Relaxed structures: amorphous Ge62Ta38 oxide

A learned potential made each cell by melting and quenching, and DFT then relaxed it at 0 K.

A cell of the glass, with its volume free (Ge20O70Ta12), relaxed in r2SCAN+rVV10:
102
Lattice="11.3033 0 0 0 11.3033 0 0 0 11.3033" pbc="T T T"
O 5.584 0.416 0.008
O 3.029 4.54 0.11
O 0.37 11.055 0.155
Ge 4.637 7.425 0.354
Ta 1.012 4.118 0.453
Ge 7.444 9.049 0.516
Ge 10.372 9.855 0.487
Ta 8.745 3.332 0.742
O 5.734 8.8 0.826
O 10.525 4.186 0.938
O 7.088 2.367 1.064
O 8.07 7.501 1.098
O 8.718 10.222 1.081
O 7.84 4.871 1.194
Ta 5.291 1.924 1.296
O 3.224 6.998 1.372
O 3.578 0.849 1.721
O 5.485 6.214 1.686
O 9.536 1.966 1.824
O 11.108 8.934 1.788
O 4.695 3.623 1.882
Ta 3.539 5.229 2.001
O 1.688 4.594 2.152
Ta 7.266 6.339 2.381
O 11.215 0.233 3.08
O 5.736 0.981 3.074
O 2.092 9.927 3.095
Ge 0.351 9.86 3.157
Ta 3.648 10.981 3.159
Ge 9.866 1.291 3.372
O 4.853 9.554 3.4
O 8.676 5.583 3.53
O 7.086 7.923 3.597
O 3.594 5.578 3.826
O 8.488 0.368 4.012
O 6.212 5.177 3.981
Ge 7.012 1.321 4.25
O 7.721 2.904 4.209
O 10.674 2.506 4.355
O 3.8 3.099 4.484
Ge 5.785 8.569 4.503
O 10.842 9.24 4.607
O 3.377 0.594 4.698
Ta 7.915 4.697 4.992
O 0.738 4.981 4.997
Ta 4.63 4.645 5.162
O 4.985 7.23 5.287
O 2.181 7.778 5.73
O 6.259 1.099 5.841
Ta 0.011 3.448 5.834
Ge 3.297 1.981 5.854
O 5.797 9.692 5.894
O 9.524 4.226 6.016
O 1.584 2.367 6.14
O 7.873 6.338 6.06
Ge 10.954 10.188 6.068
O 1.344 10.641 6.092
O 6.309 4.295 6.246
O 10.256 0.533 6.317
Ta 0.996 6.379 6.317
O 3.457 5.54 6.455
O 10.577 6.981 6.547
Ge 3.718 7.295 6.502
O 4.374 3.101 6.79
O 3.531 0.667 7.179
Ta 6.012 11.037 7.183
Ge 9.019 6.535 7.312
O 0.711 4.699 7.429
O 10.425 9.528 7.56
Ge 2.112 11.059 7.588
O 7.743 2.725 7.663
Ge 5.975 3.15 7.693
O 7.682 10.575 7.652
O 10.457 2.692 7.878
O 4.513 7.945 7.89
Ge 10.391 0.925 8.027
O 1.82 6.8 8.084
O 8.465 7.86 8.25
O 5.684 1.42 8.434
O 2.308 9.555 8.408
Ge 8.982 3.583 8.509
O 9.231 5.296 8.545
O 0.84 0.648 8.636
Ge 1.695 5.217 8.843
O 4.982 10.454 8.838
O 3.091 4.218 8.88
Ta 8.944 9.548 8.919
O 5.828 4.208 9.065
Ge 3.855 9.062 9.072
O 9.497 0.208 9.283
Ge 4.729 0.915 9.893
O 2.988 0.395 9.978
Ge 4.376 4.437 10.116
O 7.473 9.459 10.123
O 8.94 3.093 10.191
O 0.698 5.269 10.262
O 10.172 8.998 10.297
O 4.891 6.147 10.42
Ge 1.352 0.753 10.46
O 4.567 2.599 10.729
O 3.61 8.558 10.664
O 1.132 2.372 11.021

A cell of the glass, with its volume free (Ge20O70Ta12), relaxed in r2SCAN+rVV10:
102
Lattice="11.6569 0 0 0 11.6569 0 0 0 11.6569" pbc="T T T"
Ge 8.818 4.793 0.347
Ta 6.456 9.425 0.257
Ge 9.925 1.777 0.423
O 4.071 3.459 0.377
O 11.168 10.208 0.408
O 8.739 3.068 0.53
O 11.419 4.015 0.472
O 0.06 6.665 0.5
O 8.989 0.344 0.605
Ge 1.699 5.993 0.872
Ta 9.423 10.213 1.136
O 2.588 7.344 1.471
O 11.219 1.726 1.638
O 9.624 8.363 1.719
O 5.351 8.556 1.674
O 9.302 5.639 1.796
Ge 10.51 6.911 1.812
Ge 4.811 4.025 1.862
O 4.57 5.72 1.919
O 7.396 10.211 1.884
O 1.722 4.735 2.075
Ta 0.281 3.39 2.26
O 6.471 3.666 2.291
Ta 4.149 7.52 2.565
O 9.827 10.85 2.932
O 7.298 1.176 3.106
O 4.258 2.93 3.183
O 5.138 10.966 3.195
Ge 6.858 11.176 3.248
O 11.462 6.842 3.287
O 10.661 4.032 3.432
O 1.519 2.73 3.58
O 3.26 8.921 3.603
Ta 6.544 2.745 3.995
O 5.074 7.034 4.203
Ge 2.947 3.388 4.359
Ge 4.093 10.212 4.396
O 8.217 3.383 4.605
O 7.699 10.377 4.622
Ge 9.54 10.361 4.556
O 3.247 5.053 4.742
O 9.926 8.701 4.799
Ge 9.703 4.242 4.875
Ge 10.849 7.229 4.896
O 5.644 1.413 5.107
O 5.7 4.087 5.128
O 3.178 11.502 5.127
O 9.523 5.991 5.186
Ta 4.974 5.754 5.559
O 5.167 9.637 5.664
O 10.153 11.566 5.667
O 3.149 2.523 5.885
Ge 4.139 1.09 5.956
O 0.475 7.24 6.044
O 10.606 3.453 6.151
O 6.661 6.208 6.379
Ta 6.744 10.016 6.629
O 7.824 8.56 6.698
O 7.529 0.09 6.791
O 0.015 9.824 7.089
O 4.02 6.209 7.152
Ta 8.285 6.687 7.329
Ge 10.803 11.288 7.293
O 9.995 7.453 7.43
O 4.557 0.539 7.549
O 8.856 4.907 7.682
Ge 9.915 3.53 7.769
O 0.035 1.085 7.866
Ta 0.127 8.032 7.873
O 8.765 2.301 8.13
O 2.024 8.29 8.099
Ge 8.183 0.682 8.316
O 6.133 10.054 8.379
O 9.522 11.202 8.527
Ge 4.103 5.802 8.825
O 11.218 3.736 8.939
O 3.383 4.187 8.962
O 0.256 6.408 9.12
O 7.814 7.027 9.096
O 3.742 10.14 9.345
Ta 5.091 11.495 9.279
O 6.837 0.722 9.405
O 5.68 5.335 9.411
O 11.162 8.932 9.504
Ge 0.295 1.203 9.617
Ge 2.895 8.64 9.552
O 3.682 7.102 9.903
O 4.143 1.497 10.001
O 1.047 11.353 10.044
O 1.477 2.376 10.254
Ta 11.579 5.032 10.306
Ge 6.731 6.4 10.305
O 10.477 1.611 10.428
Ta 3.222 3.022 10.408
O 9.742 5.401 10.629
Ge 0.43 9.823 10.653
O 6.055 7.881 10.912
O 1.872 5.108 10.99
O 1.887 8.897 10.971
O 5.541 10.803 11.144
O 8.247 9.515 11.359
O 7.209 5.394 11.639

A cell of the glass, with its volume free (Ge19O68Ta12), relaxed in r2SCAN+rVV10:
99
Lattice="11.2136 0 0 0 11.2136 0 0 0 11.2136" pbc="T T T"
O 4.179 4.926 0.104
O 3.825 7.537 0.215
Ta 3.705 9.417 0.254
Ge 0.751 9.777 0.372
Ta 0.058 4.93 0.495
O 9.306 2.006 0.632
Ge 9.14 8.443 0.799
O 0.163 11.204 1.126
O 7.051 5.259 1.416
O 8.464 9.889 1.453
Ta 4.752 1.216 1.597
Ta 5.239 4.875 1.645
O 1.93 9.079 1.569
O 6.62 0.608 1.744
O 2.859 1.517 1.694
O 4.167 10.489 1.678
Ge 10.256 1.155 1.838
O 9.841 4.722 1.771
O 1.238 4.445 1.925
O 5.247 3.101 1.957
O 9.407 7.287 2.064
O 0.271 2.028 2.708
Ta 8.459 5.648 2.74
Ta 7.604 10.785 2.895
O 9.207 0.654 3.116
Ge 1.864 1.358 3.109
O 4.412 5.746 3.063
O 0.147 8.661 3.432
Ge 1.783 9.247 3.362
O 6.98 6.794 3.47
O 6.252 9.52 3.455
O 4.881 1.162 3.62
Ge 1.156 4.076 3.63
O 1.836 10.948 3.797
O 8.175 4.29 4.041
O 2.953 8.165 4.027
O 2.252 2.765 4.106
O 8.688 9.046 4.052
O 1.857 5.586 4.179
O 9.503 6.327 4.4
Ge 10.076 7.998 4.393
Ge 7.085 8.252 4.36
O 10.903 3.993 4.511
Ta 3.476 6.376 4.668
O 7.353 0.397 4.845
O 10.227 10.864 5.448
Ta 5.087 0.803 5.457
Ta 9.363 4.271 5.572
O 4.838 7.323 5.733
Ge 8.845 0.727 5.782
O 3.25 1.066 5.819
O 9.331 2.391 5.833
O 4.093 4.801 5.751
O 5.052 10.22 6.028
O 10.56 8.169 6.074
O 7.111 8.362 6.084
O 1.637 9.461 6.389
O 2.437 6.543 6.469
Ge 0.193 10.425 6.691
O 10.425 5.363 6.841
O 5.618 1.854 6.856
O 7.869 4.378 6.886
Ta 5.369 8.637 6.951
O 0.737 0.848 7.119
Ge 2.276 1.615 7.172
O 1.97 3.379 7.192
Ta 3.283 4.704 7.434
Ge 10.515 7.003 7.413
Ge 2.114 8.032 7.371
O 8.38 0.4 7.466
O 3.672 8.563 7.97
O 10.571 9.861 8.146
O 0.752 7.466 8.334
O 4.432 3.648 8.397
O 9.094 7.364 8.352
O 3.274 1.276 8.556
Ge 7.754 3.944 8.556
O 6.405 8.482 8.555
O 5.805 0 8.679
Ge 9.376 10.977 8.748
Ta 5.112 1.772 8.946
O 3.153 5.997 8.916
O 9.357 3.393 9.051
O 6.768 2.687 9.225
O 7.336 5.381 9.498
Ge 6.595 9.914 9.528
O 10.448 0.84 9.623
Ge 8.591 6.547 9.804
O 8.241 10.333 9.929
Ge 10.038 2.392 10.276
O 2.138 9.968 10.475
O 9.995 5.838 10.575
Ge 3.095 6.133 10.636
O 0.25 3.327 10.753
O 5.411 9.677 10.775
O 4.849 1.482 10.883
O 7.958 7.771 10.901
O 1.44 6.141 11.118
O 10.656 8.741 11.129

A cell of the glass, with its volume free (Ge20O70Ta12), relaxed in r2SCAN+rVV10:
102
Lattice="11.488 0 0 0 11.488 0 0 0 11.488" pbc="T T T"
O 8.151 7.01 0.247
O 1.835 10.591 0.372
O 10.533 3.584 0.478
O 5.133 3.108 0.593
Ta 0.723 4.569 0.6
O 8.252 10.857 0.81
O 1.762 6.134 0.879
Ge 0.473 9.705 0.986
O 5.804 0.153 1.185
O 3.187 1.293 1.246
O 8.726 1.618 1.219
O 7.782 4.309 1.423
O 3.839 7.839 1.412
O 10.664 5.926 1.455
Ge 9.245 3.257 1.57
Ta 9.195 6.916 1.798
Ge 6.265 3.48 1.851
Ge 2.289 7.313 2.025
O 11.044 10.8 1.959
O 1.09 8.575 2.189
Ta 7.396 0.312 2.302
O 9.767 8.605 2.258
O 0.906 3.848 2.454
Ge 3.345 0.501 2.746
O 6.825 2.072 2.774
O 5.27 4.21 3.118
O 3.896 10.361 3.07
O 9.709 3.376 3.263
O 1.726 0.802 3.405
O 8.956 0.067 3.531
O 8.29 6.583 3.471
Ta 10.129 10.161 3.534
O 6.527 10.578 3.491
O 2.421 6.653 3.64
O 4.52 1.311 3.771
Ge 11.305 3.83 3.832
Ge 4.817 2.976 4.281
O 11.264 5.518 4.361
Ta 5.057 10.184 4.646
O 9.15 9.034 4.742
Ge 1.184 6.445 4.841
O 0.018 10.582 4.783
Ge 1.425 0.07 4.94
O 3.309 3.351 5.088
Ta 8.096 7.475 5.131
O 4.103 8.62 5.233
O 6.487 8.623 5.173
O 0.083 2.812 5.274
O 3.131 11.006 5.441
O 6.08 2.756 5.48
O 4.312 5.691 5.53
O 0.511 7.932 5.472
O 6.873 6.353 6.094
Ta 5.147 7.226 6.083
O 5.715 11.313 6.082
O 1.812 5.692 6.291
O 9.409 7.042 6.449
O 1.394 0.894 6.518
Ge 5.823 1.494 6.665
Ta 3.183 4.442 6.654
Ge 10.929 7.803 6.854
Ge 3.044 0.405 7.015
Ge 0.246 3.02 7.042
O 4.128 1.747 7.164
O 10.797 4.458 7.452
O 10.804 9.418 7.49
O 1.886 3.354 7.551
O 6.914 1.926 7.928
O 4.715 7.256 7.866
O 4.304 4.736 8.12
O 11.098 1.869 8.232
O 3.118 10.68 8.211
O 11.469 7.029 8.359
Ge 10.88 5.434 8.905
Ge 5.375 5.909 9.045
O 6.755 7.064 9.169
Ge 6.464 2.832 9.397
O 9.11 8.235 9.442
Ta 10.444 9.509 9.366
O 0.638 10.813 9.391
O 6.538 4.567 9.452
O 9.377 10.978 9.464
Ge 0.307 1.107 9.638
O 9.266 5.457 9.585
O 4.79 2.369 9.698
O 2.057 1.279 10.031
Ge 8.24 6.807 9.967
Ta 2.554 10.577 10.07
O 6.946 11.391 10.103
O 0.436 4.982 10.21
O 3.069 8.784 10.245
O 7.823 2.328 10.403
O 4.519 6.316 10.567
O 4.149 11.468 10.651
Ta 8.642 0.659 10.882
O 10.578 1.162 10.868
O 11.159 8.971 11.098
Ta 3.596 2.256 11.188
Ge 4.298 7.914 11.201
O 5.667 9.027 11.216
Ge 5.734 10.775 11.156
O 2.29 3.554 11.473

A cell of the glass, with its volume free (Ge19O68Ta12), relaxed in r2SCAN+rVV10:
99
Lattice="11.5 0 0 0 11.5 0 0 0 11.5" pbc="T T T"
O 10.237 11.159 0.265
O 2.468 2.647 0.602
Ge 8.387 7.846 0.58
O 1.455 0.093 0.807
Ta 2.587 4.438 0.99
O 8.447 1.835 1.079
O 4.344 10.354 1.071
O 11.205 2.037 1.221
O 1.001 5.534 1.157
Ge 7.293 0.592 1.483
O 7.004 7.38 1.54
O 9.659 8.536 1.525
Ge 9.812 10.27 1.742
Ta 1.405 1.717 2.064
O 3.967 4.894 2.138
O 8.245 10.843 2.258
Ge 3.48 10.691 2.549
O 6.061 1.191 2.587
O 2.129 9.559 2.612
O 3.06 0.879 2.662
O 1.489 3.647 2.696
O 11.102 10.259 2.9
Ta 0.356 5.331 2.955
O 0.139 7.26 3.075
Ge 6.893 7.46 3.274
O 6.297 4 3.372
O 10.293 4.37 3.421
Ge 4.936 5.068 3.587
O 5.357 6.748 3.699
Ta 0.715 8.916 3.747
O 0.695 1.275 3.791
O 8.252 2.145 3.921
Ge 6.501 2.322 3.855
O 6.982 9.067 3.898
O 8.195 6.491 3.951
O 4.366 10.247 4.013
O 1.532 5.575 4.374
Ge 9.405 3.297 4.537
O 4.01 4.685 4.971
O 2.266 8.516 5.028
O 11.064 9.046 5.249
O 5.499 2.092 5.286
O 2.267 11.169 5.334
Ge 1.402 1.17 5.391
O 10.547 2.379 5.443
Ge 8.407 6.003 5.611
Ge 6.855 9.529 5.588
O 2.37 2.62 5.656
O 8.525 4.264 5.688
Ta 3.511 9.745 5.671
O 6.859 11.28 5.668
Ta 2.274 4.494 5.767
O 5.269 9.001 6.182
O 9.815 6.696 6.302
O 8.337 8.989 6.343
Ge 5.79 0.872 6.517
O 0.469 4.574 6.544
O 6.916 6.171 6.574
Ta 10.209 8.538 6.902
O 0.612 1.016 6.957
O 4.334 0.017 7.107
Ge 10.56 1.79 7.106
O 9.276 0.645 7.338
O 2.882 5.358 7.293
O 2.879 9.561 7.639
O 0.306 7.585 7.663
O 11.329 9.993 7.689
O 6.636 1.656 7.838
Ge 11.354 4.596 8.161
O 10.425 3.095 8.258
Ta 6.493 6.163 8.399
Ge 7.985 0.754 8.519
Ta 1.159 9.009 8.599
O 9.382 8.517 8.721
O 7.291 10.646 8.676
O 4.791 5.732 8.845
Ge 3.701 10.901 8.769
O 10.206 5.715 8.872
O 6.681 7.9 8.907
Ta 2.818 5.774 9.172
O 1.224 4.712 9.264
Ge 7.894 9.142 9.289
O 2.336 7.505 9.378
O 1.957 10.943 9.393
O 7.6 5.087 9.451
O 4.683 9.786 9.809
O 4.195 0.73 9.95
O 8.573 1.444 9.963
O 11.271 1.2 10.078
Ge 9.209 5.216 10.198
O 0.327 9.288 10.32
Ta 0.565 11.158 10.769
O 3.299 5.146 10.914
O 9.806 3.795 10.99
O 7.83 9.124 11.03
Ge 4.935 11.045 11.072
Ta 9.864 1.932 11.319
O 9.105 6.406 11.437
O 6.531 0.13 11.482
